Relaxed point defects in PbSc2Te4 (R-3m)

Each is one defect in a periodic cell, named by the atoms that it adds and removes. Nearby atoms may have rearranged, and its site needn't be the most stable one. Unless it was free, the lattice is the bulk crystal's, which may come from another functional.

One Te vacancy (Pb7Sc14Te27, charge +2), relaxed in r2SCAN+rVV10:
48
Lattice="-10.6064 3.6742 0 -2.1213 11.0225 0 0 -4.8989 -14.0657" pbc="T T T"
Pb -4.204 2.436 -14.061
Te -4.25 -0.003 -11.974
Te -6.454 3.619 -12.031
Te -10.608 3.789 -12.032
Te -8.389 7.295 -12.034
Te -8.574 -0.05 -11.83
Te -2.109 3.768 -11.846
Te -4.172 7.305 -11.844
Sc -10.612 1.557 -10.316
Sc -4.516 4.724 -10.306
Sc -10.302 8.422 -10.316
Sc -6.395 1.164 -10.124
Sc -2.145 1.284 -10.131
Sc -8.487 4.898 -10.093
Sc -6.292 8.577 -10.125
Te -2.086 -1.195 -8.656
Te -8.536 2.421 -8.653
Te -4.281 2.466 -8.661
Te -6.318 6.095 -8.659
Te -10.607 6.176 -8.655
Te -8.482 9.753 -8.648
Te -4.26 -0.008 -5.374
Te -10.61 3.677 -5.376
Te -6.369 3.673 -5.376
Te -2.131 3.674 -5.397
Te -4.231 7.345 -5.4
Te -8.483 7.36 -5.378
Te -10.603 11.007 -5.395
Sc -6.38 1.226 -3.924
Sc -2.145 1.217 -3.938
Sc -8.492 4.917 -3.936
Sc -4.248 4.899 -3.935
Sc -10.619 8.564 -3.933
Sc -6.36 8.565 -3.93
Sc -2.113 8.562 -3.941
Te -8.487 2.475 -2.082
Te -10.638 6.112 -2.082
Te -4.22 9.784 -2.081
Te -4.277 2.459 -2.04
Te -6.343 6.138 -2.044
Te -2.118 6.096 -2.044
Te -8.487 9.786 -2.009
Pb -8.557 7.289 -0.084
Pb -6.269 10.991 -0.074
Pb -10.615 11.115 -0.079
Pb -10.604 3.682 -0.025
Pb -6.364 3.71 -0.002
Pb -2.149 3.663 -0.003

One Te vacancy (Pb7Sc14Te27, charge -2), loosely relaxed in r2SCAN+rVV10:
48
Lattice="-10.6064 3.6742 0 -2.1213 11.0225 0 0 -4.8989 -14.0657" pbc="T T T"
Pb -0.04 -4.833 -13.98
Pb -8.582 2.44 -13.967
Pb -6.237 -1.28 -13.918
Pb -6.335 6.075 -13.93
Te -8.456 -0.031 -11.974
Te -6.382 3.631 -11.953
Te -10.654 3.662 -11.97
Te -2.114 3.673 -11.999
Te -8.501 7.308 -11.965
Te -4.253 7.373 -11.985
Te -4.195 -0.03 -11.943
Sc -10.627 1.228 -10.17
Sc -6.285 1.2 -10.153
Sc -8.509 4.813 -10.178
Sc -4.254 4.938 -10.199
Sc -6.385 8.523 -10.169
Sc -2.11 1.199 -10.139
Sc -10.599 8.538 -10.135
Te -2.135 -1.262 -8.658
Te -8.485 2.379 -8.687
Te -4.222 2.469 -8.673
Te -10.605 6.103 -8.668
Te -6.372 6.083 -8.679
Te -2.124 6.11 -8.686
Te -8.485 9.767 -8.666
Te -6.491 3.555 -5.365
Te -2.143 3.589 -5.359
Te -10.605 3.736 -5.384
Te -8.361 7.28 -5.378
Te -4.202 -0.12 -5.317
Te -10.616 10.99 -5.245
Te -4.011 7.191 -4.971
Sc -10.509 8.463 -3.917
Sc -6.303 1.15 -3.825
Sc -2.141 1.206 -3.836
Sc -4.417 4.599 -3.822
Sc -8.529 4.929 -3.794
Sc -6.348 8.498 -3.767
Sc -1.99 8.809 -3.824
Pb -2.197 5.714 -2.224
Te -4.233 2.332 -2.01
Te -8.467 2.442 -1.96
Te -6.445 6.03 -1.996
Te -10.709 6.176 -2.008
Te -8.428 9.727 -2.042
Te -4.177 9.756 -1.981
Pb -10.909 10.856 -0.206
Pb -4.009 7.091 -0.112

One Te vacancy (Pb7Sc14Te27, charge +1, atomic moments summing to 0.5 μB), loosely relaxed in r2SCAN+rVV10:
48
Lattice="-10.6064 3.6742 0 -2.1213 11.0225 0 0 -4.8989 -14.0657" pbc="T T T"
Pb -2.148 -1.26 -14.058
Pb -6.367 -1.196 -14.061
Pb -4.198 2.439 -14.027
Te -4.252 -0.006 -11.981
Te -10.615 3.747 -12.021
Te -6.429 3.667 -12.002
Te -8.43 7.314 -12.021
Te -8.54 -0.031 -11.892
Te -2.109 3.737 -11.893
Te -4.221 7.323 -11.912
Sc -10.617 1.415 -10.294
Sc -4.392 4.801 -10.282
Sc -10.409 8.483 -10.281
Sc -6.386 1.198 -10.137
Sc -2.126 1.263 -10.138
Sc -8.494 4.902 -10.097
Sc -6.326 8.567 -10.119
Te -2.096 -1.218 -8.672
Te -8.538 2.411 -8.674
Te -4.254 2.476 -8.675
Te -6.324 6.103 -8.663
Te -10.616 6.18 -8.656
Te -8.502 9.783 -8.658
Te -4.252 0.001 -5.367
Te -10.605 3.675 -5.378
Te -6.374 3.666 -5.381
Te -2.126 3.675 -5.392
Te -4.226 7.342 -5.412
Te -8.478 7.356 -5.37
Te -10.608 11.002 -5.394
Sc -6.387 1.223 -3.92
Sc -2.129 1.22 -3.927
Sc -8.489 4.908 -3.924
Sc -4.252 4.9 -3.939
Sc -10.619 8.563 -3.921
Sc -6.349 8.564 -3.929
Sc -2.121 8.561 -3.937
Te -8.491 2.47 -2.075
Te -4.281 2.46 -2.064
Te -10.621 6.118 -2.068
Te -6.34 6.141 -2.056
Te -2.127 6.103 -2.053
Te -4.225 9.778 -2.081
Te -8.491 9.777 -2.02
Pb -6.292 11.024 -0.064
Pb -10.609 11.06 -0.073
Pb -0.004 0.006 -0.013
Pb -8.499 7.316 -0.042

One Te vacancy (Pb7Sc14Te27, charge -1, atomic moments summing to 0.6 μB), loosely relaxed in r2SCAN+rVV10:
48
Lattice="-10.6064 3.6742 0 -2.1213 11.0225 0 0 -4.8989 -14.0657" pbc="T T T"
Pb -0.04 -4.818 -13.966
Pb -8.593 2.436 -13.955
Pb -6.249 -1.29 -13.908
Pb -6.319 6.078 -13.917
Te -8.459 -0.029 -11.963
Te -6.335 3.599 -11.979
Te -10.648 3.664 -11.983
Te -2.112 3.673 -11.999
Te -8.515 7.284 -11.972
Te -4.258 7.365 -11.973
Te -4.208 -0.038 -11.936
Sc -10.628 1.225 -10.165
Sc -8.523 4.814 -10.189
Sc -4.237 4.928 -10.181
Sc -6.387 8.506 -10.161
Sc -6.279 1.187 -10.133
Sc -2.122 1.201 -10.134
Sc -10.607 8.541 -10.131
Te -2.143 -1.263 -8.661
Te -8.485 2.387 -8.698
Te -10.611 6.1 -8.657
Te -6.383 6.063 -8.684
Te -2.117 6.113 -8.668
Te -8.486 9.754 -8.662
Te -4.215 2.463 -8.648
Te -6.525 3.546 -5.405
Te -10.625 3.759 -5.395
Te -8.318 7.293 -5.39
Te -4.186 -0.109 -5.312
Te -2.118 3.658 -5.259
Te -10.592 10.987 -5.292
Te -3.994 7.174 -4.958
Sc -10.402 8.493 -3.918
Sc -12.549 12.485 -3.867
Sc -6.313 1.149 -3.834
Sc -2.142 1.195 -3.795
Sc -4.514 4.576 -3.826
Sc -8.536 4.926 -3.81
Sc -6.31 8.516 -3.76
Pb -2.277 5.737 -2.338
Te -4.255 2.324 -2.011
Te -8.468 2.446 -1.975
Te -6.437 6.039 -1.994
Te -10.685 6.201 -2.027
Te -8.446 9.746 -2.032
Te -4.163 9.734 -1.975
Pb -10.919 10.834 -0.235
Pb -4.057 7.094 -0.057

One Te vacancy (Pb7Sc14Te27, charge -3, atomic moments summing to 0.5 μB), relaxed in r2SCAN+rVV10:
48
Lattice="-10.6064 3.6742 0 -2.1213 11.0225 0 0 -4.8989 -14.0657" pbc="T T T"
Pb -0.031 -4.869 -14.011
Pb -6.242 -1.29 -13.98
Pb -8.567 2.445 -13.996
Pb -6.337 6.112 -13.963
Te -8.463 -0.037 -11.984
Te -6.386 3.646 -11.955
Te -2.107 3.66 -11.974
Te -4.239 7.366 -11.984
Te -4.205 -0.033 -11.94
Te -10.633 3.65 -11.944
Te -8.482 7.328 -11.943
Sc -10.613 1.224 -10.172
Sc -6.288 1.196 -10.17
Sc -8.5 4.813 -10.167
Sc -4.246 4.933 -10.204
Sc -6.374 8.531 -10.172
Sc -2.109 1.196 -10.148
Sc -10.595 8.528 -10.139
Te -2.125 -1.259 -8.662
Te -8.474 2.377 -8.676
Te -4.228 2.46 -8.677
Te -10.605 6.093 -8.656
Te -6.364 6.086 -8.68
Te -2.115 6.107 -8.687
Te -8.484 9.77 -8.669
Te -4.23 -0.069 -5.321
Te -10.614 3.605 -5.317
Te -6.422 3.615 -5.333
Te -2.123 3.602 -5.337
Te -8.45 7.275 -5.348
Te -4.198 7.277 -5.243
Te -10.601 10.979 -5.245
Sc -6.308 1.214 -3.821
Sc -2.115 1.18 -3.843
Sc -4.302 4.783 -3.829
Sc -8.554 4.871 -3.801
Sc -10.566 8.496 -3.844
Sc -6.377 8.498 -3.838
Sc -2.1 8.543 -3.76
Te -8.475 2.42 -1.978
Te -4.213 2.387 -2.021
Pb -2.123 5.776 -2.035
Te -10.661 6.104 -2.012
Te -6.437 6.064 -2.011
Te -8.417 9.741 -2.036
Te -4.234 9.749 -1.992
Pb -10.835 10.827 -0.15
Pb -4.017 7.105 -0.119

One Sc vacancy (Pb7Sc13Te28, charge -3), relaxed in r2SCAN+rVV10:
48
Lattice="-10.6064 3.6742 0 -2.1213 11.0225 0 0 -4.8989 -14.0657" pbc="T T T"
Pb -6.313 -1.163 -13.972
Pb -2.123 -1.201 -13.997
Pb -4.241 2.422 -13.993
Pb -8.585 2.466 -13.987
Pb -10.649 6.111 -13.982
Pb -12.696 9.718 -13.987
Te -8.479 0.007 -11.994
Te -4.241 0 -12.038
Te -10.599 3.662 -12.037
Te -6.37 3.702 -12.036
Te -2.123 3.699 -12.048
Te -8.463 7.337 -12.038
Te -4.252 7.332 -12.033
Sc -10.669 1.228 -10.131
Sc -6.303 1.291 -10.132
Sc -4.259 4.823 -10.124
Sc -8.537 4.95 -10.128
Sc -10.571 8.511 -10.13
Sc -6.283 8.589 -10.122
Te -2.114 -1.246 -8.75
Te -10.595 6.134 -8.755
Te -8.51 2.453 -8.727
Te -4.24 2.452 -8.747
Te -6.366 6.119 -8.707
Te -2.113 6.089 -8.724
Te -8.46 9.827 -8.724
Te -4.245 -0.001 -5.363
Te -10.618 3.684 -5.39
Te -6.376 3.664 -5.389
Te -2.133 3.676 -5.388
Te -8.473 7.348 -5.38
Te -4.238 7.361 -5.378
Te -10.607 11.013 -5.385
Sc -6.383 1.222 -3.896
Sc -2.126 1.236 -3.898
Sc -8.496 4.895 -3.897
Sc -4.271 4.907 -3.914
Sc -10.615 8.547 -3.91
Sc -6.364 8.564 -3.886
Sc -2.112 8.587 -3.906
Te -8.501 2.434 -2.103
Te -4.253 2.454 -2.09
Te -10.613 6.142 -2.112
Te -6.356 6.097 -2.109
Te -2.125 6.122 -2.09
Te -8.489 9.791 -2.087
Te -4.231 9.801 -2.081
Pb -6.366 11.025 -0.031

One interstitial Te atom (Pb7Sc14Te29, charge -2), loosely relaxed in r2SCAN+rVV10:
50
Lattice="-10.6064 3.6742 0 -2.1213 11.0225 0 0 -4.8989 -14.0657" pbc="T T T"
Pb -2.105 -1.199 -14.047
Pb -4.275 2.433 -13.991
Pb -2.187 6.152 -14.009
Te -4.39 -0.099 -12.155
Te -1.955 3.593 -12.166
Te -6.358 3.893 -12.172
Te -8.495 0.013 -12.079
Te -10.594 3.639 -12.066
Te -8.498 7.321 -11.978
Te -4.245 7.38 -12.035
Sc -2.343 1.012 -10.436
Sc -6.442 1.6 -10.438
Sc -3.904 4.814 -10.417
Sc -10.613 1.229 -10.21
Sc -6.56 8.439 -9.886
Sc -10.398 8.477 -9.885
Sc -8.508 5.165 -9.832
Te -6.335 -0.619 -8.894
Te -4.235 2.462 -8.881
Te -2.158 -1.3 -8.754
Te -8.543 2.519 -8.758
Te -11.113 5.843 -8.827
Te -5.879 5.813 -8.843
Te -2.025 6.145 -8.739
Te -8.489 7.406 -8.076
Te -4.229 -0.018 -5.414
Te -10.598 3.671 -5.4
Te -6.385 3.663 -5.409
Te -2.101 3.667 -5.409
Te -4.24 7.341 -5.438
Te -10.594 10.98 -5.405
Te -8.48 7.312 -4.91
Sc -4.249 4.894 -3.971
Sc -2.123 8.553 -3.967
Sc -6.357 1.208 -3.938
Sc -2.126 1.214 -3.924
Sc -6.246 8.608 -3.854
Sc -8.492 4.754 -3.805
Sc -10.713 8.605 -3.821
Te -4.251 2.505 -2.177
Te -8.53 2.352 -2.106
Te -10.634 6.086 -2.077
Te -6.304 6.072 -2.066
Te -2.164 6.144 -2.094
Te -8.414 9.797 -2.119
Te -4.215 9.801 -2.087
Pb -10.511 10.931 -0.066
Pb -6.375 11.151 -0.097
Pb -6.459 3.62 -0.05
Pb -8.46 7.313 -0.014

One interstitial Te atom (Pb7Sc14Te29, charge -1, atomic moments summing to 0.7 μB), loosely relaxed in r2SCAN+rVV10:
50
Lattice="-10.6064 3.6742 0 -2.1213 11.0225 0 0 -4.8989 -14.0657" pbc="T T T"
Pb -4.274 2.422 -14.003
Pb -2.171 6.155 -14.02
Te -4.36 -0.1 -12.141
Te -8.483 0.016 -12.061
Te -1.981 3.617 -12.124
Te -6.347 3.868 -12.135
Te -10.573 3.652 -12.046
Te -8.497 7.311 -12.019
Te -4.248 7.382 -12.034
Sc -2.312 1.034 -10.44
Sc -6.406 1.559 -10.419
Sc -3.963 4.848 -10.366
Sc -10.608 1.225 -10.204
Sc -6.548 8.421 -9.974
Sc -10.504 8.521 -10.048
Sc -8.53 5.117 -9.928
Te -4.213 2.464 -8.858
Te -2.181 -1.31 -8.774
Te -6.268 -0.679 -8.841
Te -8.507 2.502 -8.757
Te -5.972 5.857 -8.784
Te -11.078 5.771 -8.726
Te -2.04 6.147 -8.714
Te -8.759 7.48 -8.168
Te -4.212 -0.007 -5.404
Te -10.59 3.662 -5.386
Te -6.37 3.66 -5.4
Te -2.094 3.672 -5.399
Te -4.237 7.345 -5.432
Te -10.581 10.983 -5.403
Te -8.449 7.314 -4.941
Sc -4.241 4.897 -3.964
Sc -2.116 8.545 -3.964
Sc -6.347 1.208 -3.932
Sc -2.113 1.219 -3.913
Sc -8.481 4.76 -3.815
Sc -10.691 8.602 -3.828
Sc -6.236 8.619 -3.849
Te -8.52 2.359 -2.098
Te -4.238 2.499 -2.149
Te -10.61 6.089 -2.069
Te -6.3 6.086 -2.061
Te -2.154 6.143 -2.09
Te -8.422 9.801 -2.103
Te -4.192 9.799 -2.077
Pb -6.448 3.636 -0.065
Pb -10.54 10.934 -0.074
Pb -6.352 11.127 -0.102
Pb -2.092 3.698 0
Pb -8.448 7.328 -0.024

One interstitial Sc atom (Pb7Sc15Te28, charge +3), loosely relaxed in r2SCAN+rVV10:
50
Lattice="-10.6064 3.6742 0 -2.1213 11.0225 0 0 -4.8989 -14.0657" pbc="T T T"
Pb -6.345 -1.263 -14.053
Pb -10.661 6.093 -14.061
Pb -8.473 2.45 -14.011
Te -8.446 -0.028 -11.964
Te -4.241 0.048 -12.029
Te -10.648 3.645 -11.98
Te -6.359 3.713 -11.963
Te -2.129 3.69 -12
Te -8.527 7.314 -12.011
Te -4.199 7.34 -12.035
Sc -6.352 8.576 -10.446
Sc -10.533 1.162 -10.172
Sc -6.331 1.312 -10.159
Sc -2.138 1.292 -10.17
Sc -8.567 4.858 -10.169
Sc -4.175 4.899 -10.153
Sc -10.65 8.511 -10.145
Te -2.161 -1.259 -8.744
Te -8.487 2.445 -8.671
Te -4.234 2.476 -8.651
Te -6.378 6.175 -8.742
Te -8.438 9.775 -8.742
Te -10.629 6.096 -8.646
Te -2.105 6.113 -8.644
Sc -6.364 8.574 -7.037
Te -6.364 3.646 -5.428
Te -10.583 3.703 -5.426
Te -2.116 3.676 -5.407
Te -10.621 11.027 -5.431
Te -4.226 -0.051 -5.332
Te -8.442 7.376 -5.333
Te -4.292 7.368 -5.332
Sc -6.432 1.223 -3.922
Sc -2.037 1.266 -3.905
Sc -8.459 4.827 -3.909
Sc -4.27 4.809 -3.916
Sc -10.672 8.628 -3.906
Sc -2.076 8.631 -3.931
Sc -6.375 8.571 -3.629
Te -8.475 2.434 -2.078
Te -4.246 2.409 -2.113
Te -10.559 6.146 -2.1
Te -6.361 6.073 -2.051
Te -2.153 6.151 -2.118
Te -4.197 9.834 -2.068
Te -8.528 9.805 -2.042
Pb -2.129 3.668 -0.071
Pb -10.547 3.703 -0.014
Pb -4.257 7.383 -0.028
Pb -6.364 11.022 -0.005

One interstitial Sc atom (Pb7Sc15Te28, charge +2, atomic moments summing to 0.7 μB), loosely relaxed in r2SCAN+rVV10:
50
Lattice="-10.6064 3.6742 0 -2.1213 11.0225 0 0 -4.8989 -14.0657" pbc="T T T"
Pb -6.349 -1.247 -14.059
Pb -10.64 6.1 -14.06
Pb -8.468 2.453 -14.023
Te -8.449 -0.022 -11.97
Te -4.234 0.032 -12.023
Te -10.645 3.648 -11.982
Te -6.359 3.711 -11.97
Te -2.129 3.69 -11.999
Te -8.516 7.322 -12.012
Te -4.205 7.342 -12.026
Sc -6.353 8.565 -10.328
Sc -10.55 1.174 -10.17
Sc -6.329 1.295 -10.173
Sc -2.14 1.281 -10.171
Sc -8.558 4.872 -10.173
Sc -4.183 4.905 -10.159
Sc -10.634 8.519 -10.155
Te -2.123 -1.23 -8.717
Te -8.479 2.446 -8.686
Te -4.237 2.471 -8.66
Te -10.625 6.105 -8.656
Te -6.379 6.126 -8.718
Te -2.106 6.113 -8.655
Te -8.47 9.797 -8.727
Sc -6.362 8.572 -7.037
Te -4.226 -0.002 -5.361
Te -10.589 3.691 -5.419
Te -6.367 3.651 -5.42
Te -2.122 3.679 -5.392
Te -8.483 7.352 -5.358
Te -10.619 11.027 -5.419
Te -4.254 7.345 -5.346
Sc -6.423 1.218 -3.918
Sc -2.048 1.253 -3.905
Sc -8.461 4.838 -3.908
Sc -4.273 4.822 -3.907
Sc -10.658 8.62 -3.904
Sc -2.088 8.625 -3.919
Sc -6.372 8.579 -3.749
Te -8.472 2.434 -2.076
Te -4.246 2.411 -2.106
Te -10.563 6.141 -2.095
Te -6.367 6.086 -2.057
Te -2.153 6.145 -2.111
Te -8.516 9.805 -2.052
Te -4.211 9.824 -2.066
Pb -2.133 3.666 -0.06
Pb -10.567 3.693 -0.015
Pb -4.254 7.367 -0.019
Pb -6.363 11.024 -0.004

One interstitial Pb atom (Pb8Sc14Te28, charge +2), loosely relaxed in r2SCAN+rVV10:
50
Lattice="-10.6064 3.6742 0 -2.1213 11.0225 0 0 -4.8989 -14.0657" pbc="T T T"
Pb -6.326 -1.252 -14.045
Pb -8.461 2.449 -14.023
Te -8.451 -0.025 -12.016
Te -4.234 0.045 -12.039
Te -10.634 3.652 -12.032
Te -6.347 3.713 -12.009
Te -2.128 3.683 -12.05
Te -8.512 7.325 -12.03
Te -4.211 7.342 -12.044
Sc -6.347 8.582 -10.398
Sc -10.503 1.16 -10.223
Sc -6.337 1.34 -10.213
Sc -2.125 1.318 -10.214
Sc -8.588 4.85 -10.224
Sc -4.147 4.879 -10.196
Sc -10.673 8.513 -10.207
Te -2.035 -1.191 -8.853
Te -6.379 6.039 -8.859
Te -8.55 9.845 -8.86
Te -8.484 2.451 -8.701
Te -4.231 2.465 -8.678
Te -10.619 6.114 -8.678
Te -2.102 6.119 -8.676
Pb -6.361 8.571 -7.038
Te -10.593 3.685 -5.398
Te -6.377 3.659 -5.399
Te -2.123 3.67 -5.378
Te -10.619 11.026 -5.4
Te -4.221 0.081 -5.217
Te -8.564 7.312 -5.223
Te -4.175 7.296 -5.214
Sc -6.453 1.244 -3.881
Sc -2.017 1.272 -3.852
Sc -8.482 4.802 -3.862
Sc -4.268 4.778 -3.865
Sc -10.707 8.633 -3.859
Sc -2.051 8.632 -3.87
Sc -6.377 8.564 -3.675
Te -4.255 2.41 -2.066
Te -2.149 6.143 -2.064
Te -8.476 2.439 -2.028
Te -10.577 6.142 -2.046
Te -6.369 6.075 -2.04
Te -8.516 9.801 -2.034
Te -4.21 9.821 -2.046
Pb -2.143 3.669 -0.054
Pb -10.58 3.721 -0.009
Pb -4.275 7.37 -0.035
Pb -10.628 10.977 0
Pb -6.364 11.023 -0.005

One interstitial Pb atom (Pb8Sc14Te28, charge +1, atomic moments summing to 0.6 μB), loosely relaxed in r2SCAN+rVV10:
50
Lattice="-10.6064 3.6742 0 -2.1213 11.0225 0 0 -4.8989 -14.0657" pbc="T T T"
Pb -8.461 2.456 -14.052
Pb -6.322 -1.237 -14.05
Te -2.128 3.684 -12.06
Te -8.457 -0.009 -12.026
Te -4.234 0.016 -12.014
Te -10.628 3.647 -12.024
Te -6.356 3.707 -12.015
Te -8.495 7.341 -12.013
Te -4.241 7.353 -12.007
Sc -10.518 1.175 -10.219
Sc -6.346 1.325 -10.215
Sc -2.126 1.308 -10.221
Sc -8.584 4.867 -10.223
Sc -4.172 4.884 -10.208
Sc -10.671 8.526 -10.218
Sc -6.363 8.586 -10.236
Te -1.979 -1.147 -8.798
Te -6.389 5.966 -8.802
Te -8.614 9.877 -8.815
Te -8.482 2.453 -8.709
Te -4.228 2.467 -8.694
Te -10.624 6.126 -8.691
Te -2.117 6.117 -8.692
Pb -6.361 8.57 -7.039
Te -10.588 3.668 -5.386
Te -6.379 3.66 -5.384
Te -2.122 3.669 -5.371
Te -10.605 11.032 -5.385
Te -4.214 0.153 -5.279
Te -8.621 7.268 -5.276
Te -4.111 7.262 -5.264
Sc -6.426 1.242 -3.87
Sc -2.021 1.256 -3.853
Sc -8.482 4.811 -3.855
Sc -4.259 4.791 -3.863
Sc -10.691 8.623 -3.859
Sc -2.055 8.618 -3.858
Sc -6.357 8.558 -3.841
Te -4.246 2.415 -2.059
Te -10.58 6.148 -2.051
Te -6.368 6.1 -2.065
Te -2.146 6.128 -2.052
Te -8.481 9.793 -2.072
Te -4.229 9.805 -2.062
Te -8.476 2.436 -2.017
Pb -10.606 3.728 -0.002
Pb -2.139 3.666 -0.025
Pb -4.283 7.356 -0.027
Pb -10.603 10.966 -0.009
Pb -6.363 11.023 -0.003

Te in place of one Sc atom (Pb7Sc13Te29, charge +1), relaxed in r2SCAN+rVV10:
49
Lattice="-10.6064 3.6742 0 -2.1213 11.0225 0 0 -4.8989 -14.0657" pbc="T T T"
Te -8.496 0.011 -12.014
Te -4.269 -0.033 -12.002
Te -10.564 3.663 -11.994
Te -6.344 3.67 -12.005
Te -2.133 3.714 -12.001
Te -8.508 7.327 -12.006
Te -4.251 7.371 -12.007
Sc -10.544 1.235 -10.201
Sc -6.397 1.166 -10.217
Sc -8.42 4.858 -10.211
Sc -4.221 4.963 -10.226
Sc -6.425 8.539 -10.232
Sc -10.635 8.63 -10.22
Te -2.114 1.214 -9.766
Te -8.445 2.442 -8.686
Te -6.348 6.124 -8.692
Te -2.133 6.156 -8.697
Te -8.506 9.756 -8.699
Te -10.509 6.19 -8.553
Te -2.136 -1.331 -8.533
Te -4.336 2.493 -8.546
Te -4.248 -0.005 -5.367
Te -10.611 3.675 -5.398
Te -6.349 3.676 -5.406
Te -2.129 3.676 -5.381
Te -8.494 7.338 -5.407
Te -4.242 7.36 -5.39
Te -10.607 11.014 -5.394
Sc -6.38 1.225 -3.922
Sc -2.122 1.223 -3.912
Sc -8.496 4.893 -3.933
Sc -4.251 4.901 -3.929
Sc -10.615 8.562 -3.928
Sc -6.383 8.56 -3.921
Sc -2.115 8.581 -3.931
Te -8.485 2.45 -2.083
Te -4.243 2.456 -2.072
Te -10.6 6.114 -2.081
Te -6.383 6.111 -2.09
Te -2.124 6.123 -2.086
Te -8.488 9.798 -2.08
Te -4.247 9.784 -2.075
Pb -6.328 3.677 -0.004
Pb -2.099 3.701 -0.013
Pb -4.226 7.314 -0.011
Pb -8.5 7.38 -0.004
Pb -10.633 11.014 -0.013
Pb -6.358 11.027 -0.046
Pb -2.136 10.987 -0.023

Te in place of one Sc atom (Pb7Sc13Te29, charge -1), loosely relaxed in r2SCAN+rVV10:
49
Lattice="-10.6064 3.6742 0 -2.1213 11.0225 0 0 -4.8989 -14.0657" pbc="T T T"
Pb -2.105 -1.174 -14.058
Pb -4.229 2.403 -14.06
Pb -8.58 2.503 -14.054
Pb -10.656 6.095 -14.06
Pb -6.28 -1.173 -14.022
Pb -2.119 6.011 -14.036
Te -8.495 0.024 -12.052
Te -6.357 3.685 -12.074
Te -8.482 7.315 -12.083
Te -4.257 7.363 -12.078
Te -4.243 -0.005 -12.009
Te -10.602 3.67 -12.016
Te -2.103 3.678 -12.031
Sc -6.413 1.233 -10.251
Sc -4.224 4.923 -10.301
Sc -6.437 8.532 -10.277
Sc -10.57 8.64 -10.265
Sc -10.615 1.208 -10.231
Sc -8.429 4.897 -10.227
Te -2.091 1.196 -8.875
Te -2.102 6.101 -8.774
Te -8.542 2.449 -8.74
Te -6.305 6.073 -8.747
Te -8.459 9.841 -8.741
Te -2.213 -1.658 -8.578
Te -4.558 2.644 -8.608
Te -10.225 6.381 -8.608
Te -4.25 -0.004 -5.373
Te -10.614 3.683 -5.413
Te -6.402 3.678 -5.371
Te -2.135 3.682 -5.41
Te -4.223 7.329 -5.35
Te -8.447 7.351 -5.363
Te -10.605 11.002 -5.416
Sc -6.395 1.219 -3.921
Sc -2.124 1.238 -3.93
Sc -8.516 4.897 -3.896
Sc -4.277 4.884 -3.919
Sc -10.615 8.542 -3.937
Sc -6.35 8.564 -3.894
Sc -2.087 8.588 -3.933
Te -8.49 2.439 -2.098
Te -4.244 2.451 -2.093
Te -10.624 6.135 -2.11
Te -6.354 6.103 -2.1
Te -2.119 6.127 -2.11
Te -8.492 9.796 -2.107
Te -4.218 9.787 -2.097
Pb -6.356 11.031 -0.104

Te in place of one Sc atom (Pb7Sc13Te29, charge -3), loosely relaxed in r2SCAN+rVV10:
49
Lattice="-10.6064 3.6742 0 -2.1213 11.0225 0 0 -4.8989 -14.0657" pbc="T T T"
Pb -2.13 -1.156 -14.058
Pb -4.202 2.47 -14.055
Pb -2.112 6.082 -13.956
Pb -10.624 6.177 -14.002
Te -10.432 3.653 -12.273
Te -4.411 0.009 -12.243
Te -6.346 3.749 -12.078
Te -8.432 7.424 -12.097
Te -8.533 0.096 -12.005
Te -2.109 3.7 -12.042
Te -4.268 7.43 -12.035
Sc -6.373 1.393 -10.183
Sc -4.255 4.911 -10.169
Sc -8.534 5.044 -10.222
Sc -10.499 8.618 -10.216
Sc -10.838 1.441 -10.05
Sc -6.135 8.823 -10.033
Te -2.08 -0.017 -9.762
Te -8.568 2.582 -8.762
Te -2.055 6.137 -8.82
Te -6.383 6.185 -8.802
Te -8.418 9.958 -8.752
Te -4.421 2.621 -8.705
Te -10.429 6.341 -8.723
Te -2.112 -1.946 -7.87
Te -4.256 0.023 -5.372
Te -10.61 3.704 -5.409
Te -6.378 3.652 -5.428
Te -2.099 3.652 -5.442
Te -8.465 7.366 -5.421
Te -10.624 11.009 -5.441
Te -4.253 7.231 -5.26
Sc -6.416 1.226 -3.933
Sc -2.123 1.241 -3.911
Sc -4.234 4.732 -3.898
Sc -8.481 4.917 -3.933
Sc -10.609 8.551 -3.939
Sc -6.403 8.595 -3.888
Sc -2.093 8.599 -3.93
Te -8.547 2.446 -2.174
Te -6.295 6.093 -2.221
Te -4.285 2.418 -2.094
Te -10.596 6.149 -2.141
Te -2.112 6.135 -2.131
Te -8.49 9.821 -2.123
Te -4.228 9.836 -2.125
Pb -8.437 7.336 -0.064
Pb -6.485 3.796 0.001
Pb -6.378 11.056 -0.022

Te in place of one Sc atom (Pb7Sc13Te29, charge -5), relaxed in r2SCAN+rVV10:
49
Lattice="-10.6064 3.6742 0 -2.1213 11.0225 0 0 -4.8989 -14.0657" pbc="T T T"
Pb -6.367 -1.297 -14.021
Pb -2.224 -0.711 -13.97
Pb -2.178 6.085 -13.973
Pb -11.191 5.858 -13.929
Pb -3.929 2.204 -13.84
Te -10.404 3.446 -12.193
Te -8.495 0.085 -12.086
Te -4.349 7.337 -12.056
Te -6.54 3.798 -11.956
Te -8.588 7.277 -12.043
Te -4.414 -0.101 -11.916
Te -2.132 3.824 -11.86
Sc -10.521 8.809 -10.268
Sc -10.745 1.178 -10.195
Sc -6.411 1.416 -10.18
Sc -4.395 4.916 -10.171
Sc -6.484 8.397 -10.189
Sc -8.887 4.921 -10
Te -1.087 1.156 -9.162
Te -2.155 6.1 -8.767
Te -2.276 -1.653 -8.65
Te -8.624 2.374 -8.704
Te -4.452 2.586 -8.696
Te -6.507 6.026 -8.656
Te -8.395 9.972 -8.721
Te -10.103 6.929 -8.302
Te -2.104 3.535 -5.513
Te -6.436 3.611 -5.459
Te -4.278 7.392 -5.493
Te -10.509 11.01 -5.497
Te -4.211 -0.016 -5.355
Te -10.592 3.719 -5.435
Te -8.318 7.323 -5.291
Sc -4.247 4.86 -4.132
Sc -2.069 8.559 -4.066
Sc -10.601 8.505 -4.046
Sc -6.361 1.225 -3.898
Sc -2.092 1.192 -3.86
Sc -8.482 4.855 -3.835
Sc -6.291 8.579 -3.802
Te -2.115 6.079 -2.588
Te -6.195 6.012 -2.163
Te -8.539 2.391 -2.119
Te -4.245 2.463 -2.13
Te -10.606 6.147 -2.13
Te -4.177 9.747 -2.078
Te -8.523 9.794 -2.122
Pb -8.371 7.356 -0.146
Pb -6.408 11.006 -0.076
